Relaxed crystal structures

Na2MnF6 (P-31m), relaxed in r2SCAN+U+rVV10:
{"group": "P-31m", "cell": {"a": 5.261, "c": 4.52}, "sites": [["Na", "2c", "1/3", "2/3", 0], ["Mn", "1b", 0, 0, 0.5], ["F", "6k", 0.2836, 0, 0.272]]}

Na3MnF6 (P21/c), relaxed in r2SCAN+U+rVV10:
{"group": "P2_1/n", "cell": {"a": 5.364, "b": 5.629, "c": 8.05, "beta": 88.26}, "sites": [["Mn", "2a", 0, 0, 0], ["Na", "2d", 0, 0, 0.5], ["Na", "4e", 0.516, 0.937, 0.2531], ["F", "4e", 0.1249, 0.0593, 0.2377], ["F", "4e", 0.7186, 0.1753, 0.0615], ["F", "4e", 0.1661, 0.2799, 0.9305]]}

NaMnF4 (C2/c), relaxed in r2SCAN+U+rVV10:
{"group": "I2/a", "cell": {"a": 10.658, "b": 5.146, "c": 5.251, "beta": 96.05}, "sites": [["Mn", "4a", 0, 0, 0], ["Na", "4e", 0.25, 0.5078, 0], ["F", "8f", 0.9145, 0.1819, 0.2433], ["F", "8f", 0.1428, 0.1603, 0.1299]]}

Na2MnF5 (P-1), relaxed in r2SCAN+U+rVV10:
{"group": "P-1", "cell": {"a": 5.741, "b": 6.66, "c": 6.432, "alpha": 90.75, "beta": 71.55, "gamma": 61.36}, "sites": [["Mn", "2i", 0.13, 0.7839, 0.808], ["Na", "2i", 0.4344, 0.9067, 0.2976], ["Na", "2i", -0.1768, 0.4828, 0.7695], ["F", "2i", 0.8485, 0.1063, 0.8719], ["F", "2i", 0.4116, 0.4878, 0.8013], ["F", "2i", 0.9901, 0.7296, 0.5727], ["F", "2i", 0.4089, 0.8433, 0.6418], ["F", "2i", 0.855, 0.7355, 1.0041]]}

NaMnF4 (I-42m), relaxed in r2SCAN+U+rVV10:
{"group": "I-42m", "cell": {"a": 5.148, "c": 10.901}, "sites": [["Mn", "4e", 0, 0, 0.221], ["Na", "4c", 0, 0.5, 0], ["F", "8i", 0.1807, 0.1807, 0.1049], ["F", "8i", 0.1892, 0.1892, 0.3355]]}

NaMnF4 (C2/c), relaxed in r2SCAN+U+rVV10:
{"group": "I2/a", "cell": {"a": 5.171, "b": 10.425, "c": 5.439, "beta": 100.09}, "sites": [["Mn", "4e", 0.25, 0.0952, 0], ["Na", "4e", 0.25, 0.6416, 0], ["F", "8f", 0.4454, 0.9712, 0.2115], ["F", "8f", 0.4725, 0.2156, 0.1587]]}

NaMnF4 (C2/c), relaxed in HSE06:
{"group": "I2/a", "cell": {"a": 12.017, "b": 4.937, "c": 5.808, "beta": 107.96}, "sites": [["Mn", "4a", 0, 0, 0], ["Na", "4e", 0.25, 0.4711, 0], ["F", "8f", 0.9387, 0.2652, 0.1565], ["F", "8f", 0.1441, 0.1496, 0.1114]]}
